Relaxed structures: Fd-3m ZnAl2S4(100) on C2/c BiVO4(010)

1 cell of ZnAl2S4(100) on 2 of BiVO4(010), with [011] along [100]; the film is strained by +2.5% and +2.4% in the plane and −2.7% along its normal. The learned potential PET-MAD placed the film on the substrate, for up to three pairs of terminations. DFT then relaxed up to 6 Å on each side of the interface, with the rest of the substrate held and the rest of the film rigid, and the same atoms of each slab alone.

The interface (16 Al, 16 Bi, 64 O, 32 S, 16 V and 8 Zn atoms), relaxed in r2SCAN+rVV10:
152
Lattice="-5.1087 5.1177 0 -5.112 -5.1177 0 0 0 57.6" pbc="T T F"
O -4.989 -1.79 7.092
O -7.814 1.825 7.062
O -2.704 1.825 7.062
O -4.987 3.327 7.092
V -3.837 -2.558 8.018
Bi -6.379 -0.02 8.049
Bi -1.269 -0.02 8.049
V -3.836 2.559 8.018
O -4.661 -3.889 8.904
O -8.112 -1.245 8.915
O -3.001 -1.245 8.915
O -4.659 1.229 8.904
O -5.63 -1.258 9.861
O -7.146 1.259 9.86
O -2.035 1.259 9.86
O -5.629 3.86 9.861
V -6.392 -2.56 10.76
Bi -8.941 0.001 10.764
Bi -3.83 0.001 10.764
V -6.391 2.558 10.76
O -5.154 -3.247 11.7
O -7.625 -1.872 11.705
O -2.515 -1.872 11.705
O -5.153 1.871 11.7
O -5.111 -0.724 12.792
O -7.665 0.723 12.792
O -2.555 0.723 12.792
O -5.109 4.394 12.792
Bi -3.834 -2.559 13.713
V -6.388 0 13.708
V -1.278 0 13.708
Bi -3.832 2.559 13.713
O -5.676 -3.847 14.63
O -7.101 -1.271 14.63
O -1.991 -1.271 14.63
O -5.675 1.271 14.63
O -4.546 -1.271 15.698
O -8.23 1.271 15.698
O -3.12 1.271 15.698
O -4.544 3.847 15.698
Bi -6.389 -2.559 16.614
V -8.943 0 16.619
V -3.833 0 16.619
Bi -6.387 2.559 16.614
O -5.112 -4.394 17.535
O -7.666 -0.724 17.535
O -2.556 -0.723 17.535
O -5.11 0.723 17.535
O -5.111 -1.835 18.574
O -7.665 1.835 18.574
O -2.555 1.835 18.574
O -5.109 3.282 18.574
V -3.834 -2.559 19.49
Bi -6.388 0 19.495
Bi -1.278 0 19.495
V -3.832 2.559 19.49
O -4.547 -3.829 20.412
O -8.231 -1.288 20.412
O -3.12 -1.288 20.412
O -4.545 1.288 20.412
O -5.676 -1.288 21.48
O -7.1 1.288 21.48
O -1.99 1.288 21.48
O -5.674 3.829 21.48
V -6.389 -2.559 22.401
Bi -8.943 0 22.397
Bi -3.833 0 22.397
V -6.387 2.559 22.401
O -5.112 -3.282 23.318
O -7.666 -1.835 23.318
O -2.555 -1.835 23.318
O -5.11 1.835 23.318
O -5.136 -0.734 24.265
O -2.598 0.688 24.321
O -7.682 0.824 24.365
O -5.016 4.348 24.379
Bi -3.799 -2.655 25.231
V -1.339 -0.102 25.224
V -6.327 0.047 25.216
Bi -3.796 2.63 25.235
O -2.046 -1.437 26.082
O -5.902 -4.052 26.239
O -7.026 -1.152 26.182
O -5.504 1.185 26.18
O -8.439 1.324 27.212
O -4.604 3.74 27.311
V -9.064 0.031 28.144
Bi -6.316 2.577 28.243
O -2.703 1.826 28.596
Bi -6.129 -1.806 28.654
O -2.736 -0.957 28.672
O -5.234 -4.524 29.12
O -7.753 -0.436 29.124
O -4.992 0.412 29.213
V -3.312 0.456 29.391
S -5.318 3.248 30.626
S -5.145 -2.409 30.902
Al -0.657 0.417 30.881
O -2.51 0.467 31.052
Zn -6.38 2.144 32.265
S -7.877 -2.191 32.964
Al -2.85 0.56 32.985
S -5.28 0.363 33.112
S -5.502 -4.568 33.176
Al -5.588 -2.112 33.198
S -3.001 -1.903 33.212
Zn -9.117 -0.9 34.385
S -5.308 -1.933 35.528
S -2.979 0.403 35.472
Al -2.86 -2.017 35.569
Al -5.39 0.507 35.562
S -7.835 0.623 35.599
S -5.524 2.93 35.614
Zn -6.702 -3.35 36.779
S -2.752 -2.183 37.94
S -5.54 0.601 37.941
S -5.307 -4.743 38.043
S -8.097 -1.957 38.043
Al -7.979 0.487 37.991
Al -5.423 3.046 37.992
Zn -4.145 -0.792 39.204
Al -5.426 -4.628 40.419
Al -7.98 -2.069 40.419
S -8.089 0.369 40.367
S -5.313 3.167 40.368
S -5.536 -2.189 40.47
S -2.759 0.608 40.469
Zn -6.7 1.768 41.634
S -5.542 -4.517 42.796
S -7.863 -2.183 42.794
Al -5.425 -2.071 42.846
Al -2.868 0.487 42.846
S -2.986 -1.957 42.897
S -5.305 0.375 42.898
Zn -9.255 -0.792 44.058
S -5.622 2.918 45.139
S -5.336 -1.978 45.245
S -2.996 0.33 45.213
Al -2.946 -2.1 45.295
Al -5.479 0.476 45.279
S -7.903 0.607 45.408
Zn -6.536 -3.581 46.466
Al -5.478 3.14 47.383
S -8.141 -2.076 47.478
S -5.526 0.709 47.633
S -2.757 -2.126 47.76
S -5.286 -4.853 47.927
Al -7.997 0.346 47.925
Zn -3.649 -0.194 48.758
Al -7.948 -2.206 49.719
S -7.683 -0.118 50.181
S -3.133 0.971 50.583

The strained slab of Fd-3m ZnAl2S4(100) alone (16 Al, 32 S and 8 Zn atoms), relaxed in r2SCAN+rVV10:
56
Lattice="-5.1087 5.1177 0 -5.112 -5.1177 0 0 0 33.6" pbc="T T F"
S -5.59 3.511 6.63
S -5.228 -2.666 7.019
Al -5.407 -4.758 7.467
Zn -6.198 2.377 8.445
S -7.872 -2.307 9.297
Al -5.475 -2.21 9.279
S -5.326 0.42 9.443
S -2.987 -1.871 9.565
S -0.493 0.475 9.711
Al -2.942 0.563 9.814
Zn -9.119 -1.036 10.758
S -5.366 -1.968 11.796
Al -2.943 -2.095 11.933
Al -5.514 0.444 11.919
S -7.907 0.568 11.969
S -5.574 2.874 12.002
S -3.077 0.344 12.059
Zn -6.722 -3.363 13.161
S -2.772 -2.196 14.322
S -5.56 0.588 14.323
S -5.327 -4.756 14.425
S -8.117 -1.971 14.425
Al -7.999 0.474 14.373
Al -5.443 3.033 14.373
Zn -4.165 -0.805 15.586
S -8.109 0.356 16.749
S -5.333 3.154 16.75
Al -5.446 -4.641 16.801
Al -8 -2.082 16.801
S -5.556 -2.202 16.852
S -2.779 0.595 16.851
Zn -6.72 1.755 18.016
S -5.562 -4.53 19.178
S -7.883 -2.196 19.176
Al -5.445 -2.085 19.228
Al -2.888 0.474 19.228
S -3.006 -1.971 19.279
S -5.325 0.362 19.28
Zn -9.276 -0.805 20.44
S -5.642 2.905 21.521
S -5.356 -1.991 21.627
S -3.016 0.317 21.595
Al -2.966 -2.113 21.677
Al -5.5 0.463 21.661
S -7.923 0.593 21.79
Zn -6.556 -3.594 22.848
Al -5.498 3.127 23.765
S -3.049 3.028 23.859
S -5.546 0.696 24.015
S -2.777 -2.139 24.142
S -5.306 -4.867 24.309
Al -8.017 0.333 24.308
Zn -3.669 -0.207 25.139
Al -7.968 -2.219 26.101
S -7.703 -0.131 26.562
S -3.153 0.958 26.965

The interface (16 Al, 16 Bi, 64 O, 32 S, 16 V and 8 Zn atoms), relaxed in r2SCAN+rVV10:
152
Lattice="-5.1087 5.1177 0 -5.112 -5.1177 0 0 0 57.6" pbc="T T F"
O -4.595 -1.139 6.973
O -8.204 1.145 6.969
O -3.094 1.145 6.969
O -4.593 3.979 6.973
Bi -6.381 -2.555 7.944
V -8.945 0.001 7.911
V -3.835 0.001 7.911
Bi -6.38 2.562 7.944
O -5.147 -4.286 8.816
O -7.616 -0.827 8.797
O -2.506 -0.827 8.797
O -5.145 0.831 8.816
O -5.132 -1.796 9.749
O -5.131 3.321 9.749
O -7.636 1.801 9.756
O -2.525 1.801 9.756
V -3.833 -2.56 10.652
Bi -6.386 -0.001 10.654
Bi -1.275 -0.001 10.654
V -3.831 2.557 10.652
O -4.519 -3.791 11.597
O -8.263 -1.323 11.592
O -3.153 -1.323 11.592
O -4.517 1.327 11.597
O -5.676 -1.288 12.699
O -7.1 1.288 12.699
O -1.99 1.288 12.699
O -5.674 3.829 12.699
V -6.389 -2.559 13.621
Bi -8.943 0 13.616
Bi -3.833 0 13.616
V -6.387 2.559 13.621
O -5.112 -3.282 14.537
O -7.666 -1.835 14.537
O -2.555 -1.835 14.537
O -5.11 1.835 14.537
O -5.111 -0.724 15.576
O -7.665 0.723 15.576
O -2.555 0.723 15.576
O -5.109 4.394 15.576
Bi -3.834 -2.559 16.497
V -6.388 0 16.492
V -1.278 0 16.492
Bi -3.832 2.559 16.497
O -5.676 -3.847 17.414
O -7.101 -1.271 17.414
O -1.991 -1.271 17.414
O -5.675 1.271 17.414
O -4.546 -1.271 18.482
O -8.23 1.271 18.482
O -3.12 1.271 18.482
O -4.544 3.847 18.482
Bi -6.389 -2.559 19.398
V -8.943 0 19.403
V -3.833 0 19.403
Bi -6.387 2.559 19.398
O -5.112 -4.394 20.319
O -7.666 -0.724 20.319
O -2.556 -0.723 20.319
O -5.11 0.723 20.319
O -5.111 -1.835 21.358
O -7.665 1.835 21.358
O -2.555 1.835 21.358
O -5.109 3.282 21.358
V -3.834 -2.559 22.274
Bi -6.388 0 22.279
Bi -1.278 0 22.279
V -3.832 2.559 22.274
O -4.547 -3.829 23.196
O -8.231 -1.288 23.196
O -3.12 -1.288 23.196
O -4.545 1.288 23.196
O -7.101 1.325 24.197
O -5.716 -1.307 24.306
O -1.998 1.235 24.269
O -5.641 3.864 24.267
V -6.38 2.556 25.133
V -6.427 -2.585 25.19
Bi -8.953 -0.003 25.194
Bi -3.785 -0.031 25.195
O -7.769 -1.844 26.044
O -5.12 1.773 26.004
O -5.167 -3.213 26.148
O -2.533 -1.874 26.085
O -2.49 0.799 27.079
O -4.967 4.347 27.086
O -7.523 0.679 27.274
O -4.931 -0.618 27.503
Bi -3.863 2.512 27.873
V -1.206 -0.013 27.992
Bi -3.81 -2.456 28.192
V -6.479 -0.199 28.263
O -7.199 -1.642 28.696
O -1.953 -1.27 28.825
O -5.609 -4.073 29.049
O -6.239 0.712 29.725
S -4.282 -1.556 30.723
S -4.09 2.634 30.808
Al -4.939 0.596 30.915
Zn -5.504 -2.778 32.144
S -6.995 2.935 33.029
Al -4.621 3.03 33.055
S -9.583 0.48 33.153
S -7.253 -1.789 33.301
S -4.848 0.598 33.254
Al -7.202 0.695 33.532
Zn -3.237 -0.874 34.364
S -4.508 3.229 35.524
Al -4.682 -4.584 35.624
Al -7.187 -2.011 35.648
S -4.727 -2.14 35.691
S -1.97 0.657 35.658
S -7.353 0.433 35.769
Zn -5.886 1.844 36.863
S -4.727 -4.441 38.025
S -7.048 -2.107 38.023
Al -4.61 -1.995 38.075
S -2.172 -1.881 38.126
S -4.491 0.451 38.127
Al -2.054 0.564 38.075
Zn -8.441 -0.716 39.287
Al -2.055 -1.993 40.502
S -4.5 -1.874 40.451
S -2.164 0.446 40.451
Al -4.609 0.566 40.503
S -7.054 0.685 40.553
S -4.72 3.005 40.553
Zn -5.887 -3.273 41.717
Al -7.164 0.564 42.929
S -4.726 0.677 42.879
S -7.046 3.011 42.878
Al -4.609 3.123 42.93
S -7.282 -1.881 42.981
S -9.601 0.451 42.981
Zn -3.331 -0.716 44.142
S -4.809 -2.123 45.223
S -7.291 0.406 45.297
S -4.519 3.216 45.329
Al -4.667 -4.565 45.363
Al -7.242 -2.023 45.379
S -1.978 0.683 45.491
Zn -5.719 1.613 46.549
Al -4.665 -1.901 47.467
S -2.216 -2 47.561
S -4.713 -4.332 47.717
S -7.053 -2.05 47.844
S -4.47 0.34 48.011
Al -2.072 0.422 48.009
Zn -7.945 -0.118 48.841
Al -7.132 2.988 49.802
S -1.758 -0.042 50.264
S -7.429 1.047 50.666
